Relaxed structures: amorphous Al68Ge19Si13 oxide

A learned potential made each cell by melting and quenching, and DFT then relaxed it at 0 K.

A cell of the glass, with its volume free (Al26Ge7O63Si5), relaxed in r2SCAN+rVV10:
101
Lattice="10.29 0 0 0 10.29 0 0 0 10.29" pbc="T T T"
O 9.619 0.734 0.294
O 9.636 5.545 0.326
Al 2.25 4.387 0.433
O 2.382 6.152 0.464
O 2.833 8.66 0.513
Al 2.999 0.124 0.556
O 3.811 3.454 0.565
Si 6.068 0.481 0.726
O 6.793 1.896 0.709
O 5.285 7.337 0.92
Al 9.632 3.894 1.127
O 0.241 7.831 1.168
O 7.657 6.987 1.39
O 1.078 3.695 1.455
O 6.362 4.427 1.508
Al 3.49 7.09 1.522
Si 9.691 0.892 1.87
Al 9.384 6.56 1.897
Al 4.716 3.843 2.056
Ge 6.099 6.204 2.097
O 5.722 10.073 2.081
O 0.766 0.054 2.252
O 3.188 0.596 2.289
O 9.532 2.44 2.294
O 4.307 5.554 2.31
O 9.354 4.909 2.623
O 8.549 0.06 2.697
Al 0.867 8.471 2.758
O 2.393 7.511 2.873
O 4.965 2.449 3.153
Al 4.663 0.31 3.403
Al 0.257 3.742 3.437
O 9.778 7.518 3.524
Ge 1.998 0.601 3.659
O 6.176 6.892 3.739
O 1.541 4.88 3.816
O 4.392 8.853 3.959
O 7.448 2.338 4.057
Ge 7.822 0.609 4.17
O 1.005 1.937 4.224
O 1.559 9.295 4.279
Si 5.983 2.916 4.366
O 5.952 4.498 4.367
O 6.17 0.115 4.497
Al 2.966 7.974 4.535
Al 6.093 8.553 4.486
O 3.486 0.875 4.733
O 7.88 8.746 4.838
O 3.612 6.172 4.951
Si 9.019 7.564 5.012
O 9.82 3.575 5.146
Si 2.469 4.972 5.091
Al 5.408 5.959 5.22
O 8.308 6.14 5.338
O 3.153 3.572 5.389
O 8.953 0.817 5.611
Al 0.101 1.976 5.775
O 5.42 2.399 5.874
Al 3.611 2.056 6.029
O 5.564 7.7 6.023
Al 8.809 4.669 6.052
O 9.963 7.904 6.267
O 2.607 8.115 6.282
O 1.529 5.324 6.407
O 1.737 0.839 6.786
O 7.72 3.457 6.821
O 5.63 5.156 6.866
Al 8.057 0.246 7.034
O 6.436 10.045 7.134
Al 6.018 3.45 7.185
Ge 2.257 9.463 7.283
Ge 5.314 8.799 7.399
O 0.105 2.43 7.542
O 3.463 2.408 7.769
O 9.326 4.89 7.819
O 3.911 9.719 7.9
Al 9.969 8.101 7.996
Ge 1.977 5.525 8.057
O 9.054 9.613 8.109
Al 8.857 3.027 8.189
O 7.987 1.484 8.338
Al 1.716 2.148 8.281
O 3.621 5.957 8.426
Al 5.346 5.959 8.399
O 0.804 6.701 8.701
O 5.801 7.664 8.687
O 1.2 9.016 8.652
O 5.651 3.113 8.9
O 1.745 3.998 9.013
O 8.48 7.441 9.052
Ge 8.625 5.698 9.213
Al 4.093 2.264 9.446
O 6.818 5.342 9.376
Al 8.462 0.238 9.484
O 2.327 1.377 9.764
O 8.572 3.482 9.928
Al 1.477 7.662 10.137
O 4.645 0.708 10.214
Al 6.85 7.835 10.212
O 7.055 9.659 10.205
Al 6.791 3.528 10.269

A cell of the glass, with its volume free (Al26Ge7O63Si5), relaxed in r2SCAN+rVV10:
101
Lattice="10.672 0 0 0 10.672 0 0 0 10.672" pbc="T T T"
Si 3.556 5.328 0.057
Al 7.452 9.017 0.108
O 0.183 0.478 0.25
O 7.659 5.137 0.19
O 5.597 1.161 0.336
Al 0.578 5.287 0.284
O 4.265 6.701 0.576
O 10.173 6.705 0.647
Al 1.977 10.41 0.677
O 8.439 1.431 0.807
O 3.762 9.601 0.774
O 9.111 9.377 0.94
Si 9.509 0.314 1.173
Al 2.572 2.745 1.445
O 0.566 3.983 1.501
O 3.382 4.541 1.503
O 1.295 8.946 1.48
Ge 5.118 10.604 1.451
O 7.403 7.362 1.718
Al 10.277 8.127 1.848
O 6.613 9.682 1.8
O 2.112 0.95 1.886
Ge 7.457 5.607 1.877
O 5.976 5.202 2.622
Al 4.295 5.725 2.619
O 9.939 0.248 2.725
O 9.003 5.109 2.667
Si 10.297 4.142 2.864
Ge 2.276 8.358 2.927
O 4.46 0.415 2.984
O 3.687 7.398 2.971
Al 7.496 8.6 2.951
O 0.83 7.307 3.118
O 2.64 2.76 3.205
O 9.214 8.398 3.311
O 9.784 2.792 3.536
Al 2.678 0.981 3.585
O 0.761 4.76 3.926
O 2.412 9.705 4.054
Ge 10.134 1.216 4.153
O 3.669 5.067 4.182
Al 2.338 3.938 4.39
O 6.719 0.856 4.498
Al 0.708 6.395 4.607
Al 5.084 0.384 4.658
O 1.105 0.984 4.684
O 7.255 8.448 4.753
O 3.701 1.311 5.148
Al 9.184 8.272 5.12
O 9.823 6.554 5.363
O 9.122 0.719 5.466
O 5.237 6.925 5.451
O 0.032 9.168 5.535
O 4.911 9.541 5.481
Al 3.738 6.11 5.582
O 2.082 6.753 5.601
Al 1.556 10.095 5.647
Si 5.898 8.329 5.751
Si 7.563 1.071 5.856
O 2.235 3.508 6.006
O 7.507 2.643 6.268
Al 2.901 2.048 6.585
O 8.913 8.27 6.927
O 6.952 0.195 7.042
O 10.172 4.227 6.994
Al 9.895 5.891 7.042
O 1.951 8.866 7.031
O 2.153 0.508 7.059
O 3.499 5.798 7.346
Al 10.648 8.709 7.308
O 6.307 8.367 7.382
O 6.016 4.562 7.468
Al 2.269 7.135 7.61
Ge 7.013 3.208 7.831
O 0.449 7.002 7.83
O 3.857 2.683 7.921
Al 4.357 4.402 8.027
Al 7.761 7.61 8.019
O 8.431 5.965 8.14
Al 2.971 9.881 8.167
O 10.274 10.059 8.326
Al 6.176 10.028 8.419
Al 10.014 3.437 8.49
O 4.511 0.049 8.579
O 0.538 2.24 8.783
O 8.401 2.804 8.915
O 3.275 8.14 8.88
O 6.109 2.205 9.002
Ge 0.507 0.583 9.12
Al 4.4 1.766 9.439
O 2.036 10.448 9.576
O 7.49 10.459 9.612
O 4.496 4.574 9.725
O 10.132 4.786 9.708
O 8.237 7.765 9.72
O 5.867 8.735 9.933
Ge 8.864 6.076 9.987
Al 7.317 1.482 10.135
O 2.064 5.64 10.193
Al 4.277 8.197 10.333
O 3.155 2.228 10.583

A cell of the glass, with its volume free (Al26Ge7O63Si5), relaxed in r2SCAN+rVV10:
101
Lattice="10.5703 0 0 0 10.5703 0 0 0 10.5703" pbc="T T T"
O 6.037 9.149 0.25
O 1.532 3.741 0.343
O 2.63 6.348 0.322
Al 0.72 2.118 0.395
O 9.707 3.176 0.379
Al 6.412 7.424 0.421
O 9.516 9.025 0.419
Al 4.099 1.486 0.536
O 7.037 4.224 0.684
O 2.363 0.919 0.769
Al 0.05 4.65 0.891
O 3.342 8.997 0.995
Si 1.996 9.933 1.141
Al 8.344 3.299 1.427
O 5.073 2.656 1.522
Al 5.322 4.389 1.501
O 7.78 7.115 1.462
O 5.21 7.357 1.706
Al 4.906 9.198 1.786
O 4.848 0.38 1.884
Ge 8.9 8.469 1.871
O 0.136 1.612 2.033
Al 2.517 5.919 2.004
O 3.625 4.557 2.166
O 7.542 1.947 2.298
O 9.047 4.658 2.381
O 0.908 5.274 2.351
O 8.026 9.836 2.524
O 1.345 9.583 2.564
Al 5.631 1.663 2.882
O 6.088 5.256 2.875
Al 7.912 6.032 2.965
O 9.461 7.469 3.176
Si 8.001 0.683 3.259
O 2.568 2.25 3.342
O 3.232 6.808 3.32
Ge 0.898 1.899 3.545
Ge 5.194 6.884 3.492
O 4.97 8.862 3.57
Al 3.536 3.61 3.672
Al 10.4 4.995 3.778
O 6.582 0.652 4.128
O 5.084 2.831 4.19
O 6.896 7.057 4.174
O 9.169 1.037 4.252
Al 1.336 9.52 4.294
O 0.134 3.307 4.423
O 8.871 5.601 4.609
O 0.729 6.329 4.727
O 0.982 0.609 4.766
O 3.181 4.686 5.002
Al 2.582 6.514 4.994
Al 9.798 7.325 4.972
O 2.58 8.673 5.175
Ge 4.335 8.842 5.231
O 10.45 8.985 5.172
O 4.575 7.068 5.354
Al 9.797 0.043 5.555
Al 7.458 6.089 5.617
Al 5.582 3.332 5.827
Al 6.634 0.28 5.915
O 6.47 4.777 6.133
Al 10.519 2.915 6.221
O 5.046 10.104 6.15
O 8.186 10.069 6.206
O 8.483 7.395 6.307
O 6.575 1.968 6.582
O 8.923 3.501 6.562
O 2.35 6.206 6.705
O 1.442 3.314 6.83
Al 2.826 4.274 6.765
O 10.251 1.202 6.863
O 4.244 3.167 7.027
Al 8.306 8.739 7.55
Ge 7.796 2.932 7.72
O 10.544 5.54 7.861
Si 1.492 6.092 8.05
O 6.733 9.296 8.136
Si 9.865 0.848 8.439
O 9.724 9.768 8.357
Al 4.728 2.337 8.535
O 2.542 4.952 8.607
O 8.425 1.598 8.69
O 6.28 3.304 8.714
O 8.189 4.784 8.761
O 1.342 7.499 8.84
O 9.075 7.509 8.78
Si 9.389 5.907 8.961
O 3.997 8.526 8.971
Ge 5.39 9.544 9.177
O 4.93 0.717 9.387
O 0.389 1.229 9.503
O 6.519 6.597 9.496
Al 10.428 8.558 9.564
Ge 6.518 4.86 9.654
O 3.662 2.746 9.84
Al 2.713 7.97 10.063
Al 3.042 4.442 10.213
O 4.824 4.92 10.425
O 10.049 5.912 10.428
O 1.337 9.203 10.408

A cell of the glass, with its volume free (Al26Ge8O65Si5), relaxed in r2SCAN+rVV10:
104
Lattice="10.4957 0 0 0 10.4957 0 0 0 10.4957" pbc="T T T"
O 1.443 1.817 0.019
Ge 10.136 2.142 0.029
O 9.392 8.259 0.151
O 0.023 5.867 0.252
Ge 5.572 6.994 0.396
O 5.394 8.695 0.443
Al 2.426 3.342 0.473
O 3.075 10.208 0.509
O 2.026 7.756 0.826
O 9.593 0.548 1.072
O 5.485 0.66 1.186
Ge 0.216 7.521 1.155
O 9.762 3.103 1.458
Ge 5.23 2.417 1.628
O 6.06 6.004 1.67
O 6.813 3.072 1.805
O 3.658 3.236 1.806
O 1.547 4.166 1.832
Al 10.42 4.895 1.763
O 0.545 9.102 1.91
Al 2.398 9.328 2.075
O 8.735 5.01 2.369
O 8.106 7.719 2.449
Al 8.338 3.302 2.526
Al 10.359 0.042 2.624
O 0.333 6.494 2.624
O 1.752 0.421 2.744
Al 7.455 6.118 2.681
Al 5.524 0.059 2.87
Al 2.692 3.986 3.23
O 4.166 9.478 3.199
O 7.14 10.122 3.187
O 5.108 1.688 3.401
O 2.247 8.097 3.547
Si 7.99 8.837 3.583
O 10.483 1.398 3.919
O 9.505 9.446 3.988
Si 1.657 1.267 4.14
O 2.686 2.485 4.198
O 4.145 4.406 4.22
Al 1.227 6.7 4.194
O 8.656 3.103 4.287
O 6.995 5.603 4.278
O 1.531 4.938 4.353
Ge 3.707 8.355 4.582
O 4.985 7.129 4.654
Al 4.746 2.725 4.814
O 7.369 8.137 4.893
O 1.989 0.302 5.346
O 10.385 7.106 5.304
Ge 9.648 2.08 5.521
O 6.222 3.141 5.522
Al 7.593 4.142 5.465
Al 4.032 5.593 5.526
Si 6.568 6.764 5.472
O 2.674 6.921 5.611
Al 10.149 8.927 5.625
O 0.73 2.689 5.974
Al 1.356 4.298 6.021
O 3.742 9.151 6.219
O 9.812 0.363 6.331
O 5.639 5.589 6.347
O 8.176 5.745 6.266
O 4.524 1.435 6.357
Al 3.191 0.321 6.589
O 6.801 0.044 6.683
O 8.651 3.018 6.722
O 2.978 4.561 6.707
Si 9.56 6.5 6.749
O 9.031 8.237 6.816
O 1.069 8.915 6.764
O 0.241 5.255 7.015
O 6.462 7.661 7.026
Al 2.598 7.96 7.181
Al 7.505 9.068 7.215
Si 5.747 0.976 7.438
Al 0.622 10.485 7.483
O 3.941 6.871 7.937
O 2.169 0.753 7.957
Al 5.662 6.369 7.968
O 6.524 2.231 8.126
Al 3.215 5.15 8.375
Al 8.511 2.916 8.484
O 9.408 6.463 8.471
O 4.979 4.766 8.621
O 1.714 6.53 8.643
O 4.959 0.208 8.665
O 2.748 8.927 8.845
Al 0.324 5.256 9.025
O 7.966 9.219 8.959
O 10.094 3.551 9.233
O 0.305 10.154 9.213
Ge 5.94 3.478 9.273
O 8.903 1.389 9.395
Al 8.357 7.505 9.417
O 7.548 4.051 9.464
O 2.197 4.274 9.507
O 6.694 6.766 9.48
Al 1.983 0.155 9.669
Ge 2.775 7.442 9.782
Al 9.199 10.081 10.018
O 4.813 2.692 10.316
Al 4.776 10.209 10.356
O 3.989 6.349 10.456

A cell of the glass, with its volume free (Al26Ge7O63Si5), relaxed in r2SCAN+rVV10:
101
Lattice="10.7281 0 0 0 10.7281 0 0 0 10.7281" pbc="T T T"
Al 9.8 8.978 0.005
Al 2.75 0.826 0.061
Si 3.217 5.695 0.111
Si 5.302 1.705 0.167
O 0.997 1.689 0.444
O 8.066 4.106 0.393
O 0.852 8.728 0.426
Si 9.669 4.612 0.489
O 2.89 4.238 0.667
O 9.646 6.178 0.846
O 6.555 0.975 0.856
Al 5.428 7.651 0.981
O 6.844 6.576 1.12
O 3.996 1.919 1.201
O 3.861 6.72 1.349
O 8.839 8.675 1.399
O 2.811 10.535 1.512
O 9.26 1.291 1.599
Ge 6.927 4.758 1.558
O 10.481 3.926 1.74
Ge 10.693 2.231 1.932
Al 1.599 9.301 1.889
Al 3.796 3.636 1.977
O 5.359 4.324 1.978
Al 8.499 6.948 1.952
Ge 7.609 1.295 2.253
O 5.437 8.512 2.52
O 0.187 10.041 2.598
Al 3.595 0.849 2.904
O 7.392 2.849 2.949
O 7.937 5.312 2.901
Al 3.444 6.718 3.094
O 2.345 8.172 3.087
Al 9.305 9.344 3.109
O 0.99 1.745 3.226
O 7.759 10.453 3.189
O 5.272 0.47 3.271
O 3.121 4.996 3.28
O 3.465 2.596 3.454
O 8.876 7.67 3.575
Ge 6.055 9.678 3.71
Al 0.696 0.209 4.142
Al 8.291 4.032 4.144
O 2.503 10.61 4.087
O 9.753 3.067 4.161
Si 3.236 3.869 4.488
Ge 3.1 8.989 4.635
O 3.939 7.237 4.729
O 10.228 9.675 4.806
O 6.884 8.603 4.934
O 8.922 5.513 5.125
Al 8.026 7.116 5.051
O 1.833 3.8 5.246
O 4.722 9.477 5.164
Ge 0.325 2.966 5.269
O 4.491 4.088 5.388
O 7.218 3.475 5.538
O 6.428 6.295 5.503
O 0.501 1.255 5.691
Al 5.427 7.801 5.711
Al 5.988 4.661 5.951
O 2.033 8.746 6.015
Al 10.511 8.594 6.166
O 8.477 0.878 6.36
O 0.495 6.868 6.401
Al 9.995 5.59 6.457
O 8.929 7.784 6.565
Al 7.397 2.123 6.697
O 10.462 3.869 6.72
Al 10.056 0.678 6.93
Al 2.122 7.201 6.984
O 3.148 5.9 7.208
O 3.344 0.107 7.316
O 0.183 9.918 7.361
O 5.797 1.965 7.544
O 5.212 7.634 7.573
O 5.786 4.778 7.72
Al 1.974 9.951 7.812
Al 4.827 0.534 8.032
O 9.186 5.538 8.025
Al 4.568 6 8.134
O 7.965 3.067 8.154
O 6.03 10.033 8.179
O 10.381 1.823 8.323
Al 9.61 3.693 8.344
Al 8.812 7.227 8.307
O 2.035 8.261 8.44
Al 6.294 3.364 8.627
Si 5.985 8.568 8.801
O 7.402 7.848 9.007
O 10.097 7.863 9.34
O 1.731 0.177 9.414
O 4.358 0.84 9.828
Ge 0.132 0.941 9.765
O 4.453 5.795 9.824
Al 1.084 7.654 9.782
O 10.308 3.988 9.891
O 9.608 10.557 10.054
O 5.689 3.073 10.189
O 5.203 8.495 10.214
O 1.836 6.248 10.29

A cell of the glass, with its volume free (Al26Ge7O63Si5), relaxed in r2SCAN+rVV10:
101
Lattice="10.6018 0 0 0 10.6018 0 0 0 10.6018" pbc="T T T"
O 4.154 4.34 0.088
O 1.85 5.274 0.167
Al 9.298 8.187 0.154
Al 6.806 9.475 0.162
O 5.852 0.4 0.48
O 4.978 6.499 0.636
O 6.959 4.914 0.674
O 0.586 9.077 0.659
O 10.552 1.583 0.78
Al 3.459 2.979 0.932
Al 2.233 8.381 0.868
O 8.734 9.824 0.866
O 3.34 9.788 1.125
Al 5.352 4.884 1.422
Ge 10.528 10.543 1.432
O 2.022 3.439 1.838
O 2.376 7.009 1.904
Al 1.793 5.281 2.006
O 0.047 5.49 1.998
O 4.843 3.199 2.064
O 9.197 7.683 2.071
O 6.68 9.037 2.204
O 1.55 0.68 2.357
Al 0.791 2.342 2.448
Al 8.484 9.256 2.644
Si 2.896 10.386 2.658
O 9.758 2.758 3.003
Si 9.906 6.525 2.995
O 9.861 10.348 3.018
O 4.028 0.687 3.301
O 5.83 4.908 3.416
O 2.547 9.054 3.443
Si 5.287 3.341 3.648
O 2.509 5.363 3.634
Ge 5.72 8.53 3.576
O 4.54 7.244 3.744
Al 2.652 7.261 3.682
O 8.853 5.828 3.96
O 0.453 7.239 3.967
O 6.262 2.161 4.098
O 1.265 2.777 4.344
O 8.375 9.387 4.442
Al 5.15 0.895 4.62
Ge 10.082 2.768 4.705
O 4.056 3.334 4.679
O 6.788 7.576 4.678
Al 2.458 4.017 4.76
Al 5.854 6.08 4.791
O 5.816 9.856 4.77
Si 9.528 10.253 5.277
O 9.671 1.232 5.409
O 2.372 7.278 5.507
Al 8.924 5.482 5.641
O 0.313 9.473 5.561
Ge 0.656 7.764 5.733
Al 7.177 9.044 5.784
O 9.678 3.944 5.894
O 7.193 5.434 6.051
O 4.734 1.076 6.274
O 2.138 4.745 6.314
O 4.829 5.861 6.252
O 9.806 6.833 6.489
O 8.55 9.958 6.655
Al 3.165 6.275 6.806
O 6.408 8.529 7.23
Ge 4.617 2.235 7.503
Ge 6.157 5.277 7.501
O 3.777 8.078 7.528
O 1.133 7.912 7.615
O 5.689 3.605 7.699
O 2.919 2.574 7.844
Al 1.839 4.171 7.989
Si 5.242 8.227 8.233
Al 10.291 7.076 8.299
O 0.409 5.317 8.414
O 3.095 5.465 8.425
Al 8.999 10.144 8.376
Al 2.428 8.703 8.496
O 5.52 6.629 8.711
O 10.149 0.779 8.785
O 7.468 5.277 8.835
O 5.123 1.315 8.92
O 9.532 8.586 8.93
O 2.652 10.388 8.958
Al 2.09 1.501 9.085
O 0.969 2.906 9.135
O 7.495 10.349 9.246
O 5.139 9.111 9.603
Al 6.678 1.197 9.709
O 7.939 2.39 9.748
Al 9.96 2.196 9.787
O 2.677 7.687 9.93
Al 7.913 4.095 10.077
Al 3.466 5.964 10.109
O 9.965 6.664 10.13
Al 4.199 0.083 10.242
Ge 0.225 5.167 10.202
Al 6.525 6.408 10.254
O 9.631 3.926 10.444
O 7.477 7.826 10.515
O 3.13 1.586 10.572
